Relaxed surfaces of Au5Sc6 (Immm)

Miller indices refer to the conventional cell with roughly a = 4.7 Å, b = 6.8 Å, c = 14.1 Å. A slab's termination, or an adsorbate's site, needn't be the most stable one. Unless it was free, the lattice is the bulk crystal's, which may come from another functional.

A (001) slab (20 Au and 24 Sc atoms), relaxed in r2SCAN:
44
Lattice="4.7101 0 0 0 13.5536 0 0 0 29.0759" pbc="T T F"
Au 0 0 7.624
Sc 2.355 1.624 7.619
Sc 2.355 11.93 7.619
Sc 0 5.085 9.668
Sc 0 8.468 9.668
Sc 0 1.712 9.832
Sc 0 11.842 9.832
Au 2.355 3.338 9.882
Au 2.355 10.215 9.882
Au 2.355 0 9.987
Au 2.355 6.777 9.982
Au 0 3.49 12.042
Au 0 10.063 12.042
Au 0 6.777 12.144
Sc 2.355 5.118 12.212
Sc 2.355 8.436 12.212
Au 0 0 12.251
Sc 2.355 1.706 12.286
Sc 2.355 11.847 12.286
Sc 0 1.707 14.538
Au 2.355 3.416 14.538
Sc 0 5.136 14.538
Sc 0 8.417 14.538
Au 2.355 10.138 14.538
Sc 0 11.847 14.538
Au 0 0 16.825
Sc 2.355 1.706 16.79
Sc 2.355 11.847 16.79
Sc 2.355 5.118 16.863
Au 0 6.777 16.932
Sc 2.355 8.436 16.863
Au 0 3.49 17.034
Au 0 10.063 17.034
Au 2.355 0 19.089
Au 2.355 6.777 19.094
Sc 0 1.712 19.243
Au 2.355 3.338 19.194
Au 2.355 10.215 19.194
Sc 0 11.842 19.243
Sc 0 5.085 19.408
Sc 0 8.468 19.408
Au 0 0 21.452
Sc 2.355 1.624 21.457
Sc 2.355 11.93 21.457

A (001) slab (10 Au and 12 Sc atoms), relaxed in r2SCAN with the first 7 atoms held:
22
Lattice="4.7101 0 0 0 6.7768 0 0 0 26.7812" pbc="T T F"
Au 0 3.388 12.044
Au 0 0 12.205
Sc 2.355 1.685 12.243
Sc 2.355 5.092 12.243
Sc 0 1.67 14.538
Au 2.355 3.388 14.538
Sc 0 5.107 14.538
Au 0 0 7.526
Sc 2.355 1.574 7.497
Sc 2.355 5.203 7.497
Au 2.355 3.388 9.574
Sc 0 1.713 9.759
Sc 0 5.063 9.759
Au 2.355 0 9.966
Sc 2.355 1.672 16.819
Sc 2.355 5.105 16.819
Au 0 0 16.873
Au 0 3.388 17.01
Au 2.355 3.388 19.028
Au 2.355 0 19.051
Sc 0 1.677 19.313
Sc 0 5.099 19.313

A (123) slab (25 Au and 30 Sc atoms), relaxed in r2SCAN:
55
Lattice="8.2016 0 0 0.0948 11.6041 0 0 0 24.5413" pbc="T T F"
Sc 8.226 8.579 7.444
Sc 0.069 2.818 7.477
Sc 2.73 6.68 7.521
Sc 5.534 10.44 7.536
Sc 2.627 0.869 7.551
Sc 5.422 4.808 7.613
Au 2.775 3.794 7.705
Au 8.219 5.687 7.697
Au 2.747 9.588 7.673
Au 8.241 11.491 7.698
Au 5.412 7.605 7.759
Sc 6.719 0.892 9.833
Au 6.803 3.752 9.767
Au 4.15 11.477 9.752
Au 1.205 1.868 9.866
Sc 4.097 2.778 9.871
Sc 1.449 4.764 9.924
Sc 6.806 6.676 9.902
Au 1.389 7.64 9.892
Au 7.002 9.566 9.865
Sc 4.074 8.527 9.962
Sc 1.445 10.518 9.965
Sc 2.704 0.826 12.242
Sc 5.395 4.675 12.205
Au 8.067 5.687 12.198
Sc 5.448 10.48 12.208
Au 8.273 11.508 12.228
Au 5.529 1.782 12.343
Sc 8.201 2.795 12.337
Au 2.697 3.735 12.271
Sc 2.69 6.643 12.299
Au 5.417 7.565 12.313
Sc 8.242 8.593 12.333
Sc 6.789 0.794 14.639
Sc 3.945 2.706 14.617
Sc 4.043 8.555 14.576
Sc 1.414 10.546 14.579
Au 4.099 11.433 14.649
Sc 1.297 4.691 14.67
Au 4.188 5.601 14.675
Sc 6.876 6.578 14.709
Au 6.688 9.507 14.677
Au 6.792 3.717 14.774
Au 1.338 7.597 14.789
Au 5.377 1.782 16.844
Au 2.619 3.675 16.836
Au 5.45 7.582 16.843
Au 8.278 11.469 16.783
Sc 8.173 2.661 16.929
Au 2.742 9.486 16.868
Sc 2.664 0.79 17.02
Sc 2.767 6.6 16.99
Sc 8.156 8.634 17.005
Sc 5.324 4.651 17.064
Sc 5.464 10.494 17.097

A (013) slab (15 Au and 18 Sc atoms), relaxed in r2SCAN:
33
Lattice="4.7101 0 0 2.355 12.3923 0 0 0 26.312" pbc="T T F"
Au 4.71 11.042 7.652
Sc 4.71 0.086 8.224
Sc 4.71 8.308 8.405
Sc 2.355 4.272 8.477
Au 2.355 1.507 9.333
Au 4.71 5.661 9.255
Au 2.355 9.611 9.366
Sc 4.71 2.863 10.202
Sc 2.355 6.995 10.266
Sc 4.71 11.022 10.278
Au 4.71 0.108 11.011
Au 2.355 4.098 11.365
Sc 4.71 5.641 12.099
Sc 2.355 1.416 12.237
Sc 2.355 9.71 12.167
Au 2.355 7.005 13.102
Au 4.71 2.839 13.211
Au 4.71 11.118 13.156
Sc 4.71 0.133 14.145
Sc 4.71 8.427 14.075
Sc 2.355 4.202 14.213
Au 4.71 5.745 14.947
Au 2.355 9.736 15.301
Sc 4.71 2.848 16.046
Sc 4.71 11.213 16.034
Sc 2.355 6.98 16.11
Au 4.71 0.233 16.946
Au 4.71 8.336 16.979
Au 2.355 4.182 17.057
Sc 4.71 5.571 17.835
Sc 2.355 1.535 17.907
Sc 2.355 9.758 18.088
Au 4.71 11.193 18.66

A (011) slab (10 Au and 12 Sc atoms), relaxed in r2SCAN:
22
Lattice="4.7101 0 0 2.355 7.8562 0 0 0 26.0671" pbc="T T F"
Sc 4.71 4.543 7.497
Au 4.71 7.204 8.237
Sc 2.355 2.165 8.561
Au 2.355 4.968 8.885
Sc 4.71 0.061 9.453
Au 4.71 2.998 9.748
Sc 4.71 5.756 10.594
Au 2.355 0.689 11.198
Sc 2.355 3.705 11.533
Au 2.355 6.562 12.076
Sc 4.71 1.644 12.419
Sc 4.71 7.125 13.648
Au 2.355 2.207 13.991
Sc 2.355 5.063 14.534
Au 4.71 0.223 14.869
Sc 4.71 3.013 15.473
Au 4.71 5.771 16.319
Sc 2.355 0.851 16.614
Au 2.355 3.801 17.182
Sc 2.355 6.604 17.506
Au 4.71 1.564 17.83
Sc 4.71 4.226 18.57

A (101) slab (30 Au and 36 Sc atoms), relaxed in r2SCAN:
66
Lattice="8.2016 0 0 -2.6021 12.3428 0 0 0 28.3095" pbc="T T F"
Au -2.4 12.267 7.516
Sc 4.396 3.603 8.212
Sc 2.811 0.512 8.32
Sc 5.764 6.696 8.309
Sc -1.077 9.905 8.271
Au 5.402 1.216 9.1
Au 6.869 4.317 9.217
Au 0.046 7.512 9.158
Au 1.508 10.502 9.287
Sc 1.35 4.985 9.548
Sc -0.015 1.872 9.551
Sc 2.826 8.055 9.62
Sc 4.237 11.133 9.565
Au 2.643 2.606 10.129
Au 4.044 5.527 10.138
Au 5.493 8.726 10.192
Au -1.136 11.637 10.593
Sc 5.544 3.065 11.275
Sc -1.236 6.124 11.3
Sc 0.159 9.218 11.329
Sc 1.599 12.34 11.306
Au 6.952 0.585 11.824
Au 1.557 6.75 11.847
Sc 1.4 1.345 12.536
Sc 2.772 4.282 12.55
Sc 4.228 7.405 12.542
Sc 5.5 10.419 12.601
Au 5.585 4.907 13.52
Au 0.148 11.139 13.453
Au 4.023 1.884 13.61
Au -1.374 8.031 13.624
Sc 6.861 2.472 14.15
Sc 1.493 8.628 14.127
Sc 0.083 5.54 14.16
Sc 2.849 11.727 14.183
Au 2.921 6.128 14.699
Au -2.486 12.324 14.686
Au 1.359 3.105 14.79
Au 4.194 9.216 14.857
Sc -1.158 9.936 15.708
Sc 2.716 0.607 15.767
Sc 4.172 3.73 15.76
Sc 5.544 6.667 15.773
Au 5.387 1.262 16.462
Au -0.008 7.428 16.485
Sc -0.021 1.888 17.01
Sc 1.399 4.947 17.034
Sc 2.743 8.015 17.003
Sc 4.182 11.137 16.98
Au 5.478 8.718 17.717
Au -1.151 11.629 18.118
Au 2.899 2.485 18.171
Au 4.301 5.406 18.18
Sc 0.105 9.222 18.745
Sc 1.516 12.3 18.69
Sc 5.594 3.027 18.761
Sc -1.243 6.14 18.758
Au 2.834 9.853 19.023
Au 0.075 3.695 19.093
Au 6.898 0.5 19.152
Au 1.541 6.796 19.21
Sc 1.18 1.316 20
Sc 4.133 7.501 19.99
Sc 5.419 10.45 20.038
Sc 2.548 4.409 20.098
Au -1.46 8.088 20.793

A (015) slab (20 Au and 24 Sc atoms), relaxed in r2SCAN:
44
Lattice="4.7101 0 0 2.355 18.3649 0 0 0 25.0587" pbc="T T F"
Sc 2.353 15.896 7.647
Sc 2.353 4.56 8.128
Au 2.355 10.347 8.06
Sc 4.71 11.943 8.374
Au 4.709 17.335 8.35
Sc 4.709 0.69 8.648
Au 4.709 6.056 8.717
Au 2.354 13.477 9.033
Sc 2.354 7.737 9.109
Au 2.353 2.143 9.508
Sc 4.709 14.973 9.755
Sc 4.709 3.726 10.187
Au 2.354 16.581 10.389
Sc 2.355 10.925 10.649
Au 2.353 5.386 10.901
Au 4.71 12.42 11.046
Sc 4.709 18.041 11.097
Au 4.709 1.188 11.406
Sc 4.709 6.958 11.364
Au 2.354 8.428 11.942
Sc 2.355 14.119 11.878
Sc 2.355 2.813 12.34
Sc 4.711 10.081 12.718
Au 4.711 4.466 13.117
Sc 2.355 17.14 13.18
Sc 2.356 5.936 13.695
Au 2.356 11.705 13.653
Au 2.355 0.474 14.013
Sc 4.711 13.218 13.962
Au 4.712 7.508 14.157
Sc 4.71 1.969 14.409
Au 2.356 14.677 14.67
Sc 2.356 9.167 14.872
Sc 4.711 16.286 15.304
Au 4.712 10.751 15.551
Sc 4.712 5.156 15.949
Au 2.357 17.782 16.026
Au 2.356 6.838 16.342
Sc 2.356 12.203 16.411
Sc 2.355 0.951 16.685
Au 4.712 13.923 16.709
Sc 4.712 8.334 16.931
Au 4.71 2.547 16.998
Sc 2.357 15.362 17.412

A (112) slab (20 Au and 24 Sc atoms), relaxed in r2SCAN:
44
Lattice="8.2016 0 0 1.4473 8.125 0 0 0 27.9705" pbc="T T F"
Sc 4.577 3.58 7.635
Au 7.097 4.71 8.064
Sc 1.604 5.415 8.112
Au 4.343 6.2 8.524
Sc 7.009 7.374 8.568
Sc 2.73 0.873 9.076
Au 1.48 7.962 9.172
Au 5.379 1.861 9.549
Sc 8.217 2.679 9.55
Au 2.756 3.619 9.777
Sc 5.693 4.672 10.44
Sc 2.9 6.438 10.926
Au 5.637 7.485 11.118
Sc 6.852 0.074 11.514
Au 1.504 1.163 11.696
Sc 4.175 2.085 12.06
Au 6.955 2.811 12.189
Sc 1.338 3.953 12.355
Au 3.974 4.833 13.055
Sc 6.792 5.776 13.212
Au 1.415 6.6 13.488
Sc 4.182 7.638 13.722
Sc 8.164 1.277 14.249
Au 2.729 2.314 14.482
Sc 5.554 3.138 14.758
Au 8.372 4.081 14.916
Sc 2.806 4.961 15.616
Au 5.391 6.103 15.781
Sc 8.17 6.829 15.911
Au 2.64 7.751 16.274
Sc 4.047 0.715 16.457
Au 6.708 1.429 16.852
Sc 1.245 2.476 17.044
Sc 6.653 4.242 17.53
Au 1.388 5.295 18.194
Sc 4.128 6.235 18.421
Au 6.967 7.053 18.422
Au 2.664 0.952 18.799
Sc 9.616 8.041 18.894
Sc 5.337 1.54 19.403
Au 8.003 2.714 19.446
Sc 2.54 3.499 19.858
Au 5.249 4.204 19.906
Sc 7.768 5.334 20.336

A (110) slab (15 Au and 18 Sc atoms), relaxed in r2SCAN with the first 11 atoms held:
33
Lattice="8.2016 0 0 -4.0494 7.1322 0 0 0 25.5413" pbc="T T F"
Au 6.722 2.417 11.318
Au -1.217 7.039 11.318
Sc 4.039 2.377 12.279
Sc 0.073 4.686 12.279
Sc 4.118 7.074 12.298
Au 1.352 2.323 13.252
Au 5.445 4.715 13.252
Au 1.412 7.063 13.252
Sc 6.867 2.269 14.224
Sc 2.739 4.704 14.205
Sc -1.418 7.092 14.224
Au 5.444 0.024 7.765
Au -2.667 4.746 7.765
Sc 2.706 0.021 8.44
Sc -1.318 2.364 8.44
Sc 2.748 4.72 8.392
Au 0 0 9.406
Au 4.04 2.399 9.445
Au 0.091 4.697 9.445
Sc 1.379 2.369 10.346
Sc 5.409 4.761 10.39
Sc 1.47 7.055 10.39
Au 4.144 2.219 15.176
Au -0.116 4.699 15.176
Sc 1.337 2.296 16.169
Sc 5.41 4.704 16.169
Sc 1.42 7.027 16.169
Au 6.819 2.28 17.068
Au 2.738 4.703 17.105
Au -1.384 7.056 17.068
Sc 4.124 7.083 17.901
Sc 4.071 2.287 17.97
Sc -0.021 4.669 17.97

A (012) slab (25 Au and 30 Sc atoms), relaxed in r2SCAN:
55
Lattice="4.7101 0 0 0 19.6126 0 0 0 27.1808" pbc="T T F"
Sc 0 11.181 7.72
Au 0 8.371 8.137
Sc 0 5.597 8.236
Au 2.355 17.839 8.183
Sc 2.355 15.015 8.371
Au 2.355 12.279 8.754
Sc 0 19.149 9
Sc 2.355 9.331 9.106
Au 2.355 6.317 9.481
Au 0 16.114 9.573
Sc 2.355 3.496 9.932
Sc 0 13.406 10
Au 2.355 0.636 10.374
Au 0 10.439 10.563
Sc 2.355 17.276 10.747
Au 0 4.725 10.831
Sc 0 7.602 10.836
Sc 0 1.866 11.471
Sc 2.355 11.703 11.532
Au 0 18.6 11.733
Au 2.355 8.739 12.046
Sc 2.355 5.876 12.348
Sc 0 15.649 12.371
Au 0 12.797 12.791
Au 2.355 2.844 12.892
Sc 2.355 0.027 13.182
Sc 0 9.863 13.351
Au 2.355 16.831 13.59
Sc 0 4.187 13.83
Sc 2.355 14.022 13.999
Au 2.355 11.206 14.288
Au 0 1.253 14.389
Sc 2.355 8.174 14.833
Sc 0 18.013 14.809
Au 2.355 5.31 15.135
Au 0 15.063 15.448
Sc 2.355 2.346 15.649
Sc 0 12.184 15.71
Sc 0 6.448 16.345
Au 0 9.325 16.35
Sc 2.355 16.387 16.434
Au 0 3.611 16.618
Au 2.355 13.414 16.807
Sc 0 0.643 17.181
Sc 2.355 10.554 17.249
Au 0 17.548 17.608
Au 2.355 7.732 17.7
Sc 2.355 4.719 18.075
Sc 0 14.514 18.181
Au 2.355 1.77 18.426
Sc 2.355 18.647 18.81
Sc 0 8.453 18.945
Au 0 5.679 19.043
Au 2.355 15.824 18.998
Sc 0 2.868 19.461

A (121) slab (40 Au and 48 Sc atoms), relaxed in r2SCAN:
88
Lattice="10.5658 0 0 4.1869 15.8599 0 0 0 25.7398" pbc="T T F"
Sc 11.249 8.489 7.653
Au 9.363 10.543 7.834
Sc 7.246 12.312 7.758
Sc 10.523 12.889 8.369
Sc 2.003 0.745 8.462
Sc 8.322 4.738 8.479
Sc 4.206 8.871 8.452
Au 10.582 2.851 8.588
Au 6.409 6.853 8.568
Au 12.613 10.782 8.584
Au 8.298 14.664 8.639
Sc 5.292 1.443 9.144
Sc 11.647 5.311 9.136
Au 9.509 7.121 9.218
Sc 13.749 13.401 9.228
Sc 7.419 9.317 9.271
Au 3.069 3.245 9.42
Au 5.265 11.358 9.379
Au 11.489 15.237 9.474
Sc 4.288 5.808 9.929
Au 2.129 7.8 9.896
Sc 8.51 1.834 10.088
Sc 10.429 10.038 10.308
Sc 6.291 13.903 10.362
Au 4.261 15.816 10.398
Au 3.333 0.615 10.977
Au 9.439 4.537 11.035
Au 11.58 12.499 11.049
Sc 7.341 6.537 11.125
Au 5.29 8.686 11.108
Sc 3.016 10.436 11.144
Sc 9.447 14.353 11.147
Sc 1.017 2.484 11.162
Au 6.349 1.195 11.787
Au 2.041 5.1 11.795
Sc 4.236 3.126 11.948
Sc 10.566 7.15 11.878
Sc 6.375 11.147 11.945
Au 3.969 12.909 11.927
Au 8.347 9.162 12.01
Sc 12.65 15.054 12.039
Sc 7.349 3.67 12.67
Au 5.17 5.655 12.688
Sc 3.11 7.646 12.736
Sc 9.469 11.683 13.004
Au 7.41 13.675 13.052
Sc 5.23 15.659 13.07
Sc 10.495 4.275 13.7
Au 4.233 10.167 13.729
Sc 4.157 0.344 13.791
Au 8.611 6.42 13.813
Sc 6.205 8.182 13.795
Sc 12.58 12.179 13.862
Au 10.538 14.229 13.944
Au 2.043 2.275 13.953
Sc 7.376 0.986 14.578
Sc 3.132 4.977 14.593
Sc 9.563 8.893 14.596
Au 7.29 10.643 14.631
Sc 5.238 12.792 14.614
Au 11.565 6.831 14.691
Au 13.706 14.792 14.705
Au 5.059 2.854 14.762
Au 8.318 3.514 15.342
Sc 6.289 5.426 15.377
Sc 12.716 9.291 15.432
Sc 10.448 1.635 15.652
Au 10.45 11.53 15.844
Sc 8.291 13.521 15.811
Au 5.324 0.225 16.319
Au 1.091 4.092 16.266
Au 7.314 7.971 16.361
Sc 9.396 5.928 16.512
Sc 5.16 10.013 16.469
Au 13.636 12.209 16.522
Sc 3.101 2.026 16.596
Sc 11.498 14.018 16.603
Au 4.281 4.665 17.101
Au 8.376 0.618 17.152
Au 10.532 8.547 17.155
Au 6.171 12.477 17.172
Sc 6.39 2.724 17.278
Sc 8.373 10.458 17.288
Sc 4.257 14.592 17.261
Sc 2.057 6.44 17.37
Au 3.216 8.786 17.906
Sc 5.333 7.018 17.982
Sc 11.896 10.841 18.087
